Relaxed crystal structures

TlCl3 (C2/m), relaxed in rev-vdW-DF2:
{"group": "C2/m", "cell": {"a": 6.631, "b": 11.474, "c": 6.333, "beta": 109.92}, "sites": [["Tl", "4g", 0, 0.1664, 0], ["Cl", "4i", 0.2335, 0, 0.2548], ["Cl", "8j", 0.2461, 0.1726, 0.75]]}

TlCl2 (I41/a), relaxed in rev-vdW-DF2:
{"group": "I4_1/a", "origin": 2, "cell": {"a": 7.021, "c": 15.355}, "sites": [["Tl", "4a", 0, 0.25, 0.125], ["Tl", "4b", 0, 0.25, 0.625], ["Cl", "16f", 0.1688, 0.0061, 0.2133]]}

CsTlCl3 (Fm-3m), relaxed in rev-vdW-DF2:
{"group": "Fm-3m", "cell": {"a": 11.123}, "sites": [["Cs", "8c", 0.25, 0.25, 0.25], ["Tl", "4a", 0, 0, 0], ["Tl", "4b", 0.5, 0.5, 0.5], ["Cl", "24e", 0.2356, 0, 0]]}

LiTl3Cl6 (Fm-3m), relaxed in rev-vdW-DF2:
{"group": "Fm-3m", "cell": {"a": 10.178}, "sites": [["Tl", "8c", 0.25, 0.25, 0.25], ["Tl", "4a", 0, 0, 0], ["Li", "4b", 0.5, 0.5, 0.5], ["Cl", "24e", 0.2547, 0, 0]]}

CsLiTl2Cl6 (F-43m), relaxed in rev-vdW-DF2:
{"group": "F-43m", "cell": {"a": 10.285}, "sites": [["Tl", "4c", 0.25, 0.25, 0.25], ["Cs", "4d", 0.75, 0.75, 0.75], ["Tl", "4a", 0, 0, 0], ["Li", "4b", 0.5, 0.5, 0.5], ["Cl", "24f", 0.2534, 0, 0]]}

CsLiTl2Cl6 (P3m1), relaxed in rev-vdW-DF2:
{"group": "P3m1", "cell": {"a": 7.176, "c": 6.248}, "sites": [["Tl", "1a", 0, 0, 0], ["Li", "1a", 0, 0, 0.4964], ["Cs", "1b", "1/3", "2/3", 0.747], ["Tl", "1c", "2/3", "1/3", 0.1809], ["Cl", "3d", 0.1669, 0.8331, 0.2529], ["Cl", "3d", 0.8321, 0.1679, 0.7489]]}

TlBeCl4 (P-3), relaxed in rev-vdW-DF2:
{"group": "P-3", "cell": {"a": 6.048, "c": 8.999}, "sites": [["Tl", "1a", 0, 0, 0], ["Tl", "1b", 0, 0, 0.5], ["Be", "2d", "1/3", "2/3", 0.2528], ["Cl", "2d", "1/3", "2/3", 0.4695], ["Cl", "6g", 0.3455, 0.3503, 0.1782]]}

TlZnCl4 (P-3), relaxed in rev-vdW-DF2:
{"group": "P-3", "cell": {"a": 6.283, "c": 9.153}, "sites": [["Tl", "1a", 0, 0, 0], ["Tl", "1b", 0, 0, 0.5], ["Zn", "2d", "1/3", "2/3", 0.2562], ["Cl", "2d", "1/3", "2/3", 0.497], ["Cl", "6g", 0.3431, 0.3242, 0.1734]]}

TlZnCl4 (P-3), relaxed in r2SCAN:
{"group": "P-3", "cell": {"a": 6.309, "c": 9.226}, "sites": [["Tl", "1a", 0, 0, 0], ["Tl", "1b", 0, 0, 0.5], ["Zn", "2d", "1/3", "2/3", 0.2538], ["Cl", "2d", "1/3", "2/3", 0.4912], ["Cl", "6g", 0.3357, 0.3238, 0.1712]]}

TlZnCl4 (P1), relaxed in rev-vdW-DF2:
{"group": "P1", "cell": {"a": 6.319, "b": 6.297, "c": 9.144, "alpha": 89.79, "beta": 90.05, "gamma": 120}, "sites": [["Tl", "1a", 0, 0, 0], ["Tl", "1a", 0.0648, 0.0058, 0.5001], ["Zn", "1a", 0.3386, 0.6659, 0.2547], ["Zn", "1a", 0.6735, 0.3348, 0.7453], ["Cl", "1a", 0.3159, 0.662, 0.4958], ["Cl", "1a", 0.6527, 0.3324, 0.5041], ["Cl", "1a", 0.3488, 0.3263, 0.1706], ["Cl", "1a", 0.6822, 0.0188, 0.1768], ["Cl", "1a", 0.9877, 0.6575, 0.1706], ["Cl", "1a", 0.6652, 0.6798, 0.8243], ["Cl", "1a", 0.3325, 0.9852, 0.8314], ["Cl", "1a", 0.0242, 0.3457, 0.8261]]}

TlBeCl4 (P-3), relaxed in r2SCAN:
{"group": "P-3", "cell": {"a": 6.078, "c": 9.127}, "sites": [["Tl", "1a", 0, 0, 0], ["Tl", "1b", 0, 0, 0.5], ["Be", "2d", "1/3", "2/3", 0.249], ["Cl", "2d", "1/3", "2/3", 0.4617], ["Cl", "6g", 0.3377, 0.3476, 0.1747]]}
